Relaxed structures from a DFT study of the reaction Si-O + H2 → Si-H + H-O of one molecule with one Si-O bond in amorphous SiO2 with one OH group to six Si (modelled as Si36O75H6)

They can include metastable forms, forms that only their symmetry keeps from distorting, and reference structures, such as a clean host or a free molecule. Many lattices were held, and may come from another functional. Learned potentials proposed many of the starting structures, and made any amorphous part.

A cell of the film with the gas or its products, at a minimum along the reaction's path (8 H, 75 O and 36 Si atoms), relaxed in r2SCAN+rVV10:
119
Lattice="11.7475 0.0264 -0.0917 0.0264 11.8436 -0.0586 -0.0916 -0.0584 12.0127" pbc="T T T"
Si 2.787 6.506 0.076
Si 5.59 10.492 0.112
O 9.125 10.791 0.283
Si 9.99 7.46 0.359
O 1.95 7.855 0.413
O 0.494 10.023 0.448
O 9.607 5.908 0.484
O 2.001 5.193 0.56
Si 9.498 0.475 0.655
O 4.252 6.716 0.741
O 11.114 0.525 0.837
Si 10.023 4.374 0.793
O 4.934 9.323 1.004
O 6.006 11.784 0.988
Si 2.722 1.598 1.119
O 1.955 0.194 1.317
Si 0.544 11.325 1.395
O 11.441 4.367 1.549
O 1.786 2.798 1.623
O 8.893 3.655 1.71
Si 1.3 4.325 1.715
Si 4.763 7.893 1.734
O 10.461 8.075 1.769
O 4.089 1.569 1.976
O 8.89 1.021 2.056
O 6.627 2.271 2.15
Si 5.591 1.032 2.183
O 6.196 7.495 2.387
Si 8.203 2.42 2.523
O 7.491 9.805 2.841
O 3.602 8.051 2.858
O 0.348 10.904 2.94
O 1.742 5.011 3.103
H 6.982 10.589 3.103
Si 10.188 7.814 3.332
Si 7.182 8.32 3.39
O 5.714 0.215 3.591
O 8.603 7.573 3.567
O 10.989 6.48 3.76
O 8.358 2.613 4.13
Si 3.27 8.817 4.232
O 10.777 9.064 4.154
Si 0.327 10.003 4.277
O 4.157 10.152 4.292
O 1.695 9.105 4.379
O 2.244 2.913 4.585
Si 1.896 4.495 4.617
O 6.933 4.662 4.713
O 6.443 8.359 4.826
Si 4.821 11.539 4.765
O 4.937 2.706 4.904
H 5.363 3.579 4.918
O 9.616 4.687 5.044
Si 10.895 5.635 5.132
O 3.533 0.644 5.162
Si 8.26 3.841 5.189
H 6.644 5.429 5.241
Si 3.479 2.243 5.392
O 0.486 4.709 5.404
O 3.128 5.22 5.359
H 3.238 6.187 5.415
O 3.87 7.852 5.432
O 0.151 10.943 5.573
H 9.354 0.581 5.897
Si 5.421 7.918 5.979
O 5.808 11.32 6.025
O 10.751 6.699 6.335
H 9.218 0.969 6.518
O 5.893 6.449 6.481
O 8.131 3.49 6.781
H 0.214 3.359 6.935
O 3.098 2.522 6.953
O 5.51 8.971 7.179
Si 0.044 10.789 7.182
Si 6.174 10.444 7.338
O 5.052 4.157 7.442
O 11.377 2.952 7.48
O 7.762 10.261 7.486
O 1.169 9.711 7.594
O 10.357 10.256 7.571
Si 5.704 5.573 7.85
Si 10.17 6.753 7.843
O 0.333 0.362 7.92
O 9.062 7.958 7.935
Si 3.651 3.595 8.01
Si 8.343 4.244 8.214
O 9.57 5.288 8.181
O 2.321 7.457 8.211
Si 9.044 9.571 8.193
O 2.637 4.844 8.261
O 7.095 5.236 8.548
Si 0.069 1.787 8.623
Si 1.985 8.947 8.734
O 5.535 11.136 8.651
O 4.695 6.394 8.797
O 11.408 7.049 8.819
Si 3.075 6.246 8.942
O 3.425 9.635 8.956
O 3.136 0.367 9.298
O 3.889 2.874 9.438
O 8.462 3.142 9.393
O 1.349 2.22 9.514
Si 4.147 10.966 9.471
O 10.592 1.643 9.569
H 11.236 7.182 9.769
O 8.964 9.864 9.788
Si 2.823 1.787 9.991
O 1.202 9.023 10.147
Si 9.495 2.436 10.427
O 2.778 6.292 10.505
O 4.392 10.892 11.057
Si 8.35 9.69 11.27
O 6.758 9.898 11.277
O 8.85 1.341 11.443
O 10.125 3.586 11.377
O 11.169 7.702 11.385
O 2.978 1.748 11.58
Si 0.742 8.644 11.634
O 8.622 8.181 11.788

A cell of the film with the gas or its products, at a minimum along the reaction's path (8 H, 75 O and 36 Si atoms), relaxed in r2SCAN+rVV10:
119
Lattice="11.7475 0.0264 -0.0917 0.0264 11.8436 -0.0586 -0.0916 -0.0584 12.0127" pbc="T T T"
Si 2.801 6.498 0.077
Si 5.598 10.489 0.116
O 9.138 10.796 0.276
Si 9.99 7.466 0.365
O 1.96 7.842 0.421
O 9.605 5.915 0.498
O 0.51 10.016 0.467
O 2.019 5.179 0.552
Si 9.513 0.479 0.652
O 4.264 6.707 0.747
O 11.13 0.526 0.83
Si 10.032 4.383 0.802
O 4.954 9.309 1.002
O 6.007 11.785 0.99
Si 2.732 1.606 1.125
O 1.97 0.196 1.315
Si 0.558 11.329 1.398
O 1.788 2.797 1.638
O 11.453 4.382 1.553
O 8.908 3.655 1.721
Si 1.312 4.328 1.717
Si 4.775 7.885 1.738
O 10.448 8.091 1.774
O 4.101 1.579 1.978
O 8.908 1.021 2.057
Si 5.602 1.034 2.186
O 6.645 2.268 2.154
O 6.201 7.478 2.402
Si 8.22 2.418 2.531
O 7.474 9.795 2.795
O 3.61 8.052 2.858
O 0.356 10.921 2.946
O 1.759 5.024 3.098
H 7.03 10.595 3.116
Si 10.19 7.827 3.34
Si 7.184 8.324 3.39
O 5.724 0.222 3.597
O 8.607 7.584 3.588
O 10.993 6.492 3.76
O 8.378 2.608 4.138
Si 3.277 8.824 4.228
O 10.786 9.076 4.158
Si 0.337 10.014 4.279
O 4.156 10.163 4.284
O 1.701 9.109 4.375
O 2.253 2.929 4.584
Si 1.913 4.513 4.613
H 9.03 11.646 4.623
O 6.96 4.665 4.713
O 6.447 8.392 4.827
Si 4.821 11.548 4.762
O 4.944 2.715 4.902
H 5.369 3.587 4.922
O 9.644 4.68 5.046
Si 10.909 5.647 5.132
O 3.533 0.655 5.153
Si 8.283 3.841 5.194
H 6.673 5.437 5.233
H 8.668 11.473 5.251
Si 3.485 2.253 5.389
O 0.509 4.737 5.406
O 3.152 5.233 5.351
H 3.259 6.2 5.411
O 3.879 7.865 5.432
O 0.174 10.955 5.576
Si 5.43 7.932 5.978
O 5.795 11.328 6.032
O 10.754 6.711 6.333
O 5.905 6.459 6.469
O 8.153 3.493 6.785
H 0.235 3.379 6.941
O 3.109 2.527 6.952
O 5.517 8.976 7.187
Si 0.045 10.805 7.183
Si 6.164 10.455 7.345
O 5.06 4.167 7.436
O 11.39 2.965 7.475
O 7.756 10.289 7.489
O 1.147 9.711 7.612
O 10.341 10.301 7.552
Si 5.713 5.584 7.839
Si 10.169 6.776 7.838
O 0.342 0.377 7.921
O 9.061 7.985 7.913
Si 3.662 3.601 8.008
Si 8.354 4.257 8.215
O 9.574 5.311 8.185
O 2.317 7.461 8.216
Si 9.042 9.595 8.184
O 2.647 4.85 8.259
O 7.101 5.245 8.541
Si 0.079 1.804 8.623
Si 1.979 8.95 8.742
O 5.527 11.144 8.659
O 4.702 6.409 8.781
O 11.4 7.086 8.818
Si 3.083 6.254 8.939
O 3.416 9.645 8.951
O 3.134 0.375 9.316
O 3.902 2.88 9.435
O 8.474 3.162 9.402
O 1.36 2.24 9.513
Si 4.141 10.969 9.481
O 10.604 1.662 9.57
H 11.227 7.205 9.771
O 8.972 9.875 9.781
Si 2.83 1.802 9.997
O 1.211 9.023 10.164
Si 9.507 2.451 10.431
O 2.798 6.294 10.505
O 4.39 10.883 11.066
Si 8.358 9.699 11.264
O 6.767 9.91 11.271
O 8.865 1.352 11.445
O 10.137 3.597 11.385
O 11.177 7.698 11.398
O 2.984 1.771 11.586
Si 0.752 8.638 11.649
O 8.629 8.187 11.777

A cell of the film after the reaction (8 H, 75 O and 36 Si atoms), relaxed in r2SCAN+rVV10:
119
Lattice="11.7475 0.0264 -0.0917 0.0264 11.8436 -0.0586 -0.0916 -0.0584 12.0127" pbc="T T T"
O 8.807 8.144 -0.066
Si 2.692 6.648 0.014
Si 5.652 10.506 0.122
Si 10.153 7.309 0.216
O 1.971 8.062 0.348
O 0.614 10.255 0.3
O 9.319 10.679 0.279
Si 10.185 4.273 0.382
Si 9.607 0.399 0.544
O 1.886 5.397 0.605
O 4.191 6.811 0.625
O 11.152 0.562 1.012
O 8.827 3.612 0.984
O 4.891 9.397 1.008
O 6.038 11.817 0.979
Si 2.7 1.583 1.184
O 11.392 4.328 1.445
O 1.862 2.912 1.494
Si 0.567 11.321 1.5
O 1.931 0.269 1.73
O 8.748 1.039 1.739
Si 1.252 4.381 1.676
O 10.697 7.412 1.724
Si 4.743 7.929 1.671
O 4.126 1.639 1.932
Si 5.623 1.09 2.145
O 6.614 2.372 2.059
Si 8.235 2.541 2.063
O 6.182 7.484 2.263
O 3.651 8.052 2.867
O 0.256 10.545 2.874
O 7.494 9.722 2.956
O 1.623 4.965 3.128
H 6.942 10.489 3.161
Si 10.22 7.322 3.266
O 8.618 7.43 3.311
Si 7.201 8.178 3.328
O 8.788 3.012 3.475
O 5.732 0.296 3.57
O 10.628 5.891 3.883
O 10.983 8.492 4.061
Si 0.314 9.662 4.219
Si 3.381 8.796 4.27
O 4.235 10.162 4.319
O 2.481 2.888 4.533
O 1.803 9.04 4.459
Si 1.954 4.422 4.601
O 7.208 4.518 4.811
O 6.557 7.998 4.804
Si 4.93 11.547 4.777
H 5.513 3.619 4.942
Si 8.401 3.397 5.005
O 5.143 2.753 5.177
O 3.717 0.676 5.338
O 3.176 5.222 5.279
Si 10.84 5.197 5.323
H 3.24 6.185 5.399
O 11.629 10.624 5.359
Si 3.638 2.287 5.504
O 0.573 4.487 5.467
O 3.987 7.814 5.451
H 8.045 2.127 5.631
O 9.767 4.041 5.62
H 6.992 5.098 5.558
O 6.019 11.249 5.937
Si 5.535 7.754 6.013
O 10.722 6.35 6.44
O 5.875 6.313 6.7
H 0.493 3.445 6.946
O 3.152 2.651 7.008
Si -0.014 10.831 7.037
O 5.71 8.908 7.116
O 0.036 0.575 7.334
Si 6.362 10.382 7.262
H 6.807 3.201 7.406
O 7.627 3.717 7.381
O 7.95 10.217 7.439
O 1.343 10.12 7.538
O 10.512 10.202 7.766
O 0.464 3.171 7.876
Si 10.197 6.613 7.941
O 9.188 7.899 7.926
O 4.963 4.194 8.051
O 2.535 5.1 8.108
O 2.224 7.698 8.103
Si 3.398 3.729 8.172
Si 5.588 5.691 8.197
Si 9.152 9.493 8.243
Si 0.015 1.744 8.445
O 9.421 5.292 8.467
Si 2.053 9.207 8.639
O 5.742 11.111 8.566
Si 8.086 4.466 8.759
O 11.491 6.872 8.85
O 10.255 1.843 8.941
Si 2.893 6.466 8.884
O 4.515 6.66 8.894
O 3.543 9.754 8.875
O 6.913 5.544 9.107
O 3.457 0.527 9.196
Si 4.349 11.042 9.385
O 3.115 3.055 9.61
O 1.017 1.382 9.676
H 11.366 7.166 9.769
O 8.956 9.698 9.834
O 8.289 3.335 9.901
Si 2.579 1.592 10.037
O 1.237 9.235 10.032
Si 9.559 2.385 10.279
O 2.506 6.409 10.438
O 4.569 10.912 10.966
O 10.581 3.306 11.143
O 9.138 1.113 11.181
O 11.216 7.922 11.286
Si 8.439 9.569 11.354
O 6.861 9.822 11.428
Si 0.794 8.849 11.522
O 2.813 1.396 11.608
O 9.789 5.711 11.846

A cell of the film with the gas or its products, at a minimum along the reaction's path (8 H, 75 O and 36 Si atoms), relaxed in r2SCAN+rVV10:
119
Lattice="11.6697 0.0801 -0.1627 0.0801 11.7104 -0.3259 -0.1618 -0.3244 12.2447" pbc="T T T"
O 9.52 11.698 -0.312
H 11.408 4.349 -0.2
O 0.465 4.907 -0.101
O 7.954 6.912 -0.092
O 1.999 2.761 0.075
O 1.638 8.528 0.215
Si 1.94 4.353 0.307
Si 1.685 1.214 0.384
O 0.108 1.019 0.496
Si 5.339 2.562 0.554
O 9.594 2.56 0.56
O 6.939 2.615 0.737
O 4.83 1.03 0.805
Si 10.268 1.091 0.866
Si 8.265 7.06 1.481
O 4.645 3.509 1.649
O 2.397 0.742 1.764
O 9.691 6.327 1.793
Si 1.321 8.59 1.808
O 2.25 4.653 1.868
O 4.333 10.59 1.919
Si 3.965 0.443 2.065
O 8.426 8.574 2.078
O 0.375 9.882 2.058
O 0.569 7.195 2.195
O 7.021 6.358 2.273
O 10.257 0.821 2.455
Si 3.695 4.449 2.559
O 4.415 5.864 2.704
O 5.295 8.314 2.744
O 2.678 8.701 2.692
Si 10.915 6.764 2.791
H 0.427 10.399 2.874
Si 4.115 9.384 2.981
Si 5.676 6.779 3.075
O 4.379 1.212 3.405
Si 9.006 8.815 3.59
O 11.249 5.47 3.684
O 10.396 7.992 3.723
Si 10.699 1.312 3.928
O 11.039 2.89 3.896
O 3.467 3.691 3.96
O 9.214 10.353 3.975
O 0.368 0.4 4.549
Si 3.882 2.243 4.532
O 4.211 9.944 4.501
Si 10.718 4.29 4.63
O 5.921 6.59 4.667
O 7.988 8.183 4.656
O 7.034 0.009 4.996
O 9.521 1.072 5.011
O 9.122 4.397 4.987
Si 8.665 11.484 5.004
H 6.499 0.779 5.231
O 2.613 1.64 5.304
O 5.2 2.416 5.445
Si 7.025 7.33 5.595
Si 1.455 0.613 5.751
O 2.185 10.889 5.816
O 11.508 4.385 6.042
Si 3.735 10.393 5.981
Si 8.336 4.682 6.39
O 7.826 6.206 6.422
O 7.117 3.667 6.637
O 6.35 8.349 6.622
O 8.89 11.026 6.551
Si 5.577 3.231 6.788
O 4.495 -0.044 6.885
O 4.577 4.497 6.913
O 0.727 1.294 7.005
O 3.933 9.182 7.044
O 9.391 4.536 7.612
Si 11.012 4.568 7.575
Si 5.17 8.355 7.716
O 11.122 10.316 7.77
O 2.398 5.75 7.895
O 1.082 8.13 7.927
Si 9.812 11.271 7.853
O 5.391 2.185 8.005
Si 3.977 5.443 8.083
O 4.715 6.862 8.078
O 10.175 1.125 8.183
O 11.51 5.955 8.196
Si 4.754 0.731 8.298
H 9.229 7.862 8.271
Si -0.014 1.677 8.381
O -0.085 3.265 8.608
Si 1.241 6.648 8.58
Si 0.654 9.486 8.712
O 1.946 10.461 8.786
H 9.223 8.073 8.987
O 3.365 0.893 9.121
O 5.782 9 9.053
O 5.785 -0.104 9.201
H 8.135 5.953 9.204
O 9.064 10.981 9.246
O 4.217 4.6 9.43
O 0.8 1.098 9.636
O 7.279 5.824 9.632
Si 2.112 0.171 9.832
Si 5.808 10.354 9.918
O 1.509 6.862 10.169
O 0.218 9.125 10.239
O 7.959 1.384 10.819
O 4.458 10.296 10.787
Si 8.319 -0.213 10.947
O 7.108 10.557 10.862
Si 4.375 4.344 10.996
Si 0.603 7.825 11.146
Si 7.194 5.425 11.192
O 4.744 2.777 11.324
O 2.194 0.029 11.44
O 8.024 4.033 11.448
O 10.877 7.196 11.395
H 4.338 10.988 11.452
O 5.619 5.225 11.556
O 2.967 4.72 11.701
H 11.001 6.307 11.768
Si 8.045 2.517 11.99

A cell of the film with the gas or its products, at a minimum along the reaction's path (8 H, 75 O and 36 Si atoms), relaxed in r2SCAN+rVV10:
119
Lattice="11.6697 0.0801 -0.1627 0.0801 11.7104 -0.3259 -0.1618 -0.3244 12.2447" pbc="T T T"
H 11.438 4.387 -0.218
O 9.473 11.503 -0.214
O 0.473 4.967 0.001
O 1.716 8.467 0.059
O 1.898 2.78 0.253
O 0.064 0.919 0.391
Si 1.641 1.195 0.371
Si 1.951 4.389 0.369
H 8.211 8.724 0.45
O 9.522 2.402 0.484
Si 5.279 2.491 0.486
O 6.88 2.55 0.641
Si 8.226 7.29 0.69
O 4.783 0.97 0.799
Si 10.246 0.969 0.84
O 9.585 6.77 1.432
O 6.94 6.708 1.52
O 4.638 3.477 1.577
Si 1.338 8.594 1.637
O 2.324 0.656 1.739
O 0.459 9.946 1.814
O 2.396 4.838 1.863
O 4.309 10.561 1.894
Si 3.896 0.406 2.044
O 0.498 7.268 2.038
O 10.277 0.764 2.443
Si 3.831 4.499 2.532
Si 10.764 6.912 2.525
O 2.658 8.645 2.588
O 4.726 5.807 2.735
H 0.44 10.427 2.652
Si 5.942 6.869 2.764
O 5.289 8.339 2.756
O 8.106 9.074 2.876
Si 4.065 9.35 2.946
H 7.446 9.779 2.898
O 10.961 5.501 3.278
O 4.265 1.175 3.399
O 10.383 8.037 3.624
O 11.029 2.962 3.685
Si 10.745 1.384 3.861
O 3.527 3.721 3.913
O 6.755 6.628 4.141
Si 9.163 8.952 4.102
Si 10.638 4.376 4.366
O 0.429 0.51 4.48
Si 3.863 2.264 4.513
O 4.133 9.919 4.46
O 9.699 10.405 4.537
O 7.365 11.578 4.591
O 9.064 4.425 4.819
O 9.603 1.246 5.009
H 6.593 0.511 5.127
O 2.603 1.749 5.37
O 5.202 2.368 5.397
O 8.454 8.271 5.386
Si 8.791 -0.071 5.51
Si 7.219 7.252 5.549
Si 1.455 0.673 5.735
O 11.505 4.559 5.731
O 2.196 10.955 5.797
Si 3.716 10.385 5.949
Si 8.35 4.571 6.276
O 6.01 8.025 6.252
O 7.205 3.478 6.501
O 7.697 6.033 6.487
Si 5.647 3.164 6.729
O 4.577 -0.11 6.826
O 8.881 11.485 6.789
O 4.696 4.477 6.867
O 0.624 1.246 6.977
O 3.865 9.164 7.014
Si 11.084 4.658 7.3
O 9.486 4.437 7.415
Si 5.089 8.23 7.554
O 2.383 5.739 7.674
O 11.15 10.378 7.677
O 1.18 8.227 7.797
O 11.502 6.088 7.898
O 5.504 2.12 7.952
Si 3.936 5.364 7.999
Si 9.933 11.402 8.012
O 4.619 6.813 8.142
Si 4.913 0.648 8.238
O 0.093 3.42 8.348
Si 0.133 1.819 8.399
Si 1.265 6.699 8.367
O 10.382 1.211 8.575
Si 0.707 9.559 8.605
H 7.667 5.823 8.678
O 5.941 8.903 8.746
O 1.918 10.624 8.717
O 6.049 11.492 8.76
O 3.587 0.809 9.133
O 7.053 5.259 9.163
O 4.004 4.435 9.31
O 9.253 10.841 9.351
O 1.144 1.442 9.583
Si 5.908 10.184 9.723
Si 2.238 0.273 9.803
O 1.518 6.83 9.971
O 0.302 9.137 10.121
O 4.507 10.124 10.523
Si 8.425 11.244 10.666
O 7.866 1.079 10.826
Si 7.159 5.072 10.765
O 7.159 10.243 10.755
Si 4.285 4.191 10.867
Si 0.662 7.802 10.984
O 7.971 3.702 11.108
O 10.918 7.217 11.231
O 4.609 2.627 11.252
O 5.621 4.996 11.309
H 4.369 10.718 11.274
O 2.241 0.094 11.412
O 7.96 6.262 11.474
O 2.943 4.646 11.642
H 11.005 6.348 11.657
Si 7.985 2.302 11.878

A cell of the film after the reaction (8 H, 75 O and 36 Si atoms), relaxed in r2SCAN+rVV10:
119
Lattice="11.6697 0.0801 -0.1627 0.0801 11.7104 -0.3259 -0.1618 -0.3244 12.2447" pbc="T T T"
H 11.429 4.392 -0.16
O 9.477 11.506 -0.224
O 0.473 4.966 0.003
O 1.71 8.471 0.062
O 1.909 2.784 0.265
O 0.065 0.928 0.376
Si 1.644 1.199 0.366
Si 1.954 4.394 0.372
H 8.201 8.721 0.446
O 9.522 2.406 0.471
Si 5.279 2.497 0.492
O 6.881 2.543 0.635
Si 8.226 7.288 0.694
O 4.776 0.98 0.808
Si 10.248 0.975 0.828
O 9.59 6.777 1.433
O 6.944 6.702 1.528
O 4.652 3.489 1.586
Si 1.337 8.596 1.642
O 2.315 0.646 1.735
O 0.45 9.941 1.827
O 2.403 4.848 1.862
O 4.311 10.565 1.895
Si 3.887 0.407 2.047
O 0.503 7.267 2.042
O 10.282 0.769 2.43
Si 3.834 4.505 2.539
Si 10.77 6.905 2.527
O 2.661 8.649 2.587
H 0.463 10.444 2.652
O 4.728 5.812 2.754
Si 5.946 6.871 2.771
O 5.294 8.343 2.75
O 8.13 9.059 2.87
Si 4.069 9.351 2.944
H 7.48 9.774 2.878
O 10.967 5.483 3.261
O 4.244 1.175 3.407
O 10.39 8.009 3.647
O 11.033 2.955 3.692
Si 10.745 1.378 3.854
O 3.515 3.724 3.914
O 6.76 6.639 4.147
Si 9.176 8.943 4.106
Si 10.641 4.373 4.364
O 0.429 0.502 4.473
Si 3.85 2.268 4.518
O 4.137 9.917 4.46
O 9.718 10.397 4.531
O 7.373 11.545 4.582
O 9.067 4.428 4.815
O 9.597 1.237 4.996
H 6.586 0.452 5.143
O 2.59 1.758 5.379
O 5.191 2.374 5.397
O 8.451 8.287 5.394
Si 8.798 -0.086 5.502
Si 7.223 7.259 5.557
Si 1.448 0.671 5.734
O 11.506 4.567 5.729
O 2.201 10.959 5.795
Si 3.719 10.386 5.948
Si 8.353 4.574 6.273
O 6.012 8.025 6.264
O 7.202 3.486 6.491
O 7.709 6.04 6.489
Si 5.646 3.168 6.725
O 4.585 -0.11 6.821
O 8.884 11.478 6.782
O 4.697 4.482 6.869
O 0.604 1.235 6.971
O 3.864 9.167 7.014
Si 11.084 4.657 7.298
O 9.487 4.431 7.412
Si 5.085 8.231 7.56
O 2.38 5.735 7.677
O 11.154 10.38 7.676
O 1.179 8.225 7.797
O 5.51 2.121 7.947
O 11.501 6.084 7.903
Si 3.934 5.365 8.002
Si 9.931 11.397 8.009
O 4.612 6.816 8.147
Si 4.914 0.651 8.234
O 0.092 3.414 8.341
Si 0.124 1.814 8.395
Si 1.264 6.698 8.37
O 10.373 1.208 8.579
Si 0.71 9.559 8.604
H 7.657 5.836 8.677
O 1.924 10.62 8.717
O 5.932 8.905 8.754
O 6.043 11.494 8.765
O 3.583 0.817 9.12
O 7.044 5.272 9.163
O 4.005 4.433 9.311
O 9.246 10.831 9.343
O 1.138 1.436 9.576
Si 5.902 10.188 9.729
Si 2.239 0.275 9.797
O 1.52 6.834 9.973
O 0.305 9.141 10.121
O 4.5 10.128 10.529
Si 8.424 11.242 10.659
O 7.868 1.078 10.815
Si 7.154 5.075 10.763
O 7.154 10.247 10.758
Si 4.283 4.196 10.869
Si 0.662 7.805 10.984
O 7.958 3.699 11.094
O 10.916 7.22 11.223
O 4.607 2.633 11.26
O 5.617 5.005 11.312
H 4.363 10.721 11.281
O 2.247 0.104 11.407
O 7.964 6.255 11.48
O 2.939 4.653 11.639
H 10.997 6.348 11.643
Si 7.982 2.301 11.866

A cell of the film with the gas or its products, at a minimum along the reaction's path (8 H, 75 O and 36 Si atoms), relaxed in r2SCAN+rVV10:
119
Lattice="12.1212 -0.1404 -0.359 -0.1419 11.7578 -0.3131 -0.3611 -0.3112 11.8695" pbc="T T T"
O 7.942 0.873 -0.176
O 9.251 9.613 -0.096
O 0.399 -0.002 0.03
Si 1.915 0.532 0.189
O 10.499 1.397 0.249
Si 7.612 4.317 0.211
O 8.791 3.289 0.599
O 7.952 5.842 0.602
Si 8.994 1.688 0.744
O 1.778 2.043 0.729
Si 2.229 3.583 0.752
O 6.281 3.755 0.915
O 2.525 11.296 0.918
O 3.446 7.642 1.176
O 3.728 3.575 1.331
Si 9.762 9.241 1.386
O 11.378 9.244 1.377
O 1.289 4.538 1.657
O 9.368 7.73 1.802
Si 5.097 4.157 1.915
Si 8.034 6.823 1.893
O 6.833 7.927 1.91
O 5.03 5.756 2.012
O 0.49 7.033 2.186
O 8.87 1.19 2.271
O 9.16 10.335 2.406
Si 3.969 6.877 2.494
Si 2.108 10.919 2.451
Si 0.255 8.553 2.692
O 1.644 9.382 2.666
Si 1.224 5.712 2.77
O 5.764 10.203 2.778
O 1.028 0.157 3.122
O 8.033 5.828 3.166
O 2.723 6.153 3.228
Si 6.131 8.678 3.157
Si 9.308 0.068 3.361
O 5.414 3.532 3.353
O 3.354 11.136 3.432
O 4.746 7.886 3.49
Si 4.926 11.198 3.747
O 5.614 0.946 3.76
O 11.707 8.343 3.803
O 10.806 0.353 3.908
O 0.365 2.554 4.028
O 0.41 5.174 4.052
H 7.991 6.112 4.088
Si 0.222 0.964 4.249
O 3.316 2.281 4.264
Si 4.938 2.331 4.292
O 7.129 8.691 4.423
H 7.49 0.681 4.455
O 8.273 0.127 4.603
H 2.864 1.835 4.995
Si 0.239 3.865 4.969
O 10.874 3.666 5.272
Si 11.197 8.653 5.29
O 9.599 8.976 5.318
O 5.071 10.819 5.312
O 0.925 0.647 5.685
Si 8.069 8.614 5.716
H 5.942 10.753 5.728
O 5.506 2.578 5.776
O 1.35 3.914 6.149
O 7.988 7.055 6.184
O 11.489 7.355 6.207
O -0.053 10.038 6.185
O 4.707 4.988 6.676
Si 0.425 11.491 6.66
Si 10.387 3.976 6.781
O 8.927 4.672 6.797
O 7.465 9.582 6.886
Si 4.866 3.409 6.998
H 5.333 5.594 7.098
O 3.387 2.775 7.305
O 11.489 5.001 7.416
Si 8.45 6.104 7.414
O 11.477 0.274 7.455
Si 1.944 3.476 7.586
Si 11.302 6.592 7.618
O 1.741 11.466 7.599
O 10.383 2.651 7.698
H 10.21 9.27 7.764
H 10.527 9.94 7.771
O 9.758 6.778 8.117
Si 11.563 1.69 8.243
O 5.887 3.186 8.226
O 0.899 2.465 8.302
O 7.177 5.962 8.389
Si 7.192 9.72 8.488
O 2.242 4.676 8.641
O 5.807 8.997 8.942
O 7.059 11.295 8.927
O 3.47 10.108 8.957
O 0.231 7.256 9.065
Si 2.048 10.839 9.052
H 7.205 5.359 9.152
O 8.4 8.968 9.258
O 0.831 9.808 9.338
O 11.366 1.434 9.82
Si 5.662 3.114 9.811
Si 4.656 9.595 9.924
O 9.822 10.983 9.937
Si 2.857 4.635 10.138
Si 0.304 8.492 10.107
O 5.679 1.56 10.24
O 4.273 3.843 10.185
O 10.917 8.581 10.278
Si 9.541 9.43 10.302
O 6.919 3.938 10.477
O 2.251 0.161 10.588
Si 6.49 0.201 10.566
O 3.074 6.135 10.668
O 5.298 10.832 10.77
Si 10.904 0.345 10.92
O 4.046 8.518 10.941
O 1.834 3.852 11.113
O 1.389 8.112 11.245
Si 2.89 7.522 11.466

A cell of the film with the gas or its products, at a minimum along the reaction's path (8 H, 75 O and 36 Si atoms), relaxed in r2SCAN+rVV10:
119
Lattice="12.1212 -0.1404 -0.359 -0.1419 11.7578 -0.3131 -0.3611 -0.3112 11.8695" pbc="T T T"
O 9.34 9.507 -0.197
O 0.516 0.116 0.001
Si 2.014 0.694 0.179
Si 7.641 4.304 0.232
O 10.517 1.3 0.348
O 8.87 3.324 0.62
O 7.973 5.84 0.596
O 1.801 2.208 0.68
Si 9.013 1.717 0.752
Si 2.275 3.729 0.857
O 2.649 11.523 0.944
O 6.356 3.735 1.031
O 3.604 7.615 1.153
Si 9.836 9.224 1.316
O 11.449 9.274 1.283
O 3.768 3.636 1.45
O 1.321 4.604 1.82
O 9.468 7.719 1.779
Si 8.131 6.811 1.881
O 6.935 7.92 1.916
Si 5.173 4.149 2.029
O 5.138 5.749 2.144
O 8.798 1.181 2.258
O 0.551 7.129 2.331
O 9.206 10.339 2.291
Si 2.218 11.057 2.442
Si 4.075 6.903 2.526
O 1.75 9.508 2.489
Si 0.365 8.701 2.652
O 5.913 10.203 2.817
Si 1.289 5.804 2.905
O 1.158 0.289 3.196
O 8.164 5.825 3.163
Si 6.261 8.668 3.18
Si 9.338 0.051 3.299
O 2.806 6.251 3.284
O 3.468 11.131 3.44
O 5.464 3.502 3.47
O 4.849 7.926 3.51
O 10.847 0.367 3.795
O 5.718 0.921 3.829
Si 5.035 11.165 3.783
H 8.423 6.111 4.046
O -0.238 8.893 4.136
O 0.318 2.637 4.181
O 0.501 5.265 4.199
Si 0.239 1.027 4.292
O 3.365 2.201 4.304
Si 4.989 2.27 4.372
O 7.273 8.616 4.435
H 7.568 0.613 4.479
O 8.354 0.052 4.584
H 2.911 1.712 5.005
Si 0.197 3.968 5.101
O 10.805 3.89 5.338
Si 11.329 8.795 5.274
O 9.738 9.147 5.291
O 5.152 10.746 5.34
O 0.869 0.654 5.746
Si 8.258 8.642 5.701
H 6.014 10.627 5.761
O 5.476 2.441 5.908
O 11.657 7.373 5.976
H 4.853 5.436 6.091
O 8.466 7.113 6.198
O 1.231 3.965 6.348
O 4.183 4.753 6.258
O -0.022 10.079 6.461
O 8.659 4.587 6.744
Si 10.215 4.14 6.829
Si 4.664 3.372 6.95
O 7.544 9.562 6.851
Si 0.551 -0.171 7.099
O 6.335 6.041 7.061
Si 7.95 5.966 7.232
O 3.271 2.65 7.404
O 11.452 0.403 7.536
O 11.108 5.302 7.528
Si 11.376 6.892 7.507
O 10.355 2.804 7.727
Si 1.904 3.482 7.727
H 5.857 5.686 7.825
O 1.9 -0.141 7.99
H 10.229 7.658 7.966
O 5.66 3.601 8.216
Si 11.479 1.818 8.329
O 0.842 2.571 8.528
Si 7.325 9.729 8.453
O 2.342 4.684 8.73
O 8.357 6.169 8.781
O 0.485 7.371 8.873
O 3.605 10.23 8.909
O 7.237 11.295 8.885
O 5.946 9.025 8.968
O 8.583 8.947 9.149
Si 2.178 10.958 9.085
H 8.315 7.064 9.151
O 1.019 9.89 9.446
Si 5.65 3.173 9.778
O 5.782 1.566 9.905
O 11.208 1.552 9.894
Si 4.763 9.677 9.895
O 9.956 10.957 9.935
Si 0.494 8.493 10.045
Si 2.955 4.688 10.227
O 11.081 8.549 10.193
Si 9.706 9.398 10.247
Si 6.593 0.275 10.439
O 4.243 3.709 10.366
O 6.901 3.879 10.525
O 2.403 0.291 10.608
O 3.38 6.197 10.604
O 5.414 10.927 10.704
O 4.123 8.642 10.939
Si 10.941 0.375 10.96
O 1.518 8.014 11.205
O 1.868 4.153 11.287
Si 3.057 7.539 11.445
O 7.611 0.705 11.601
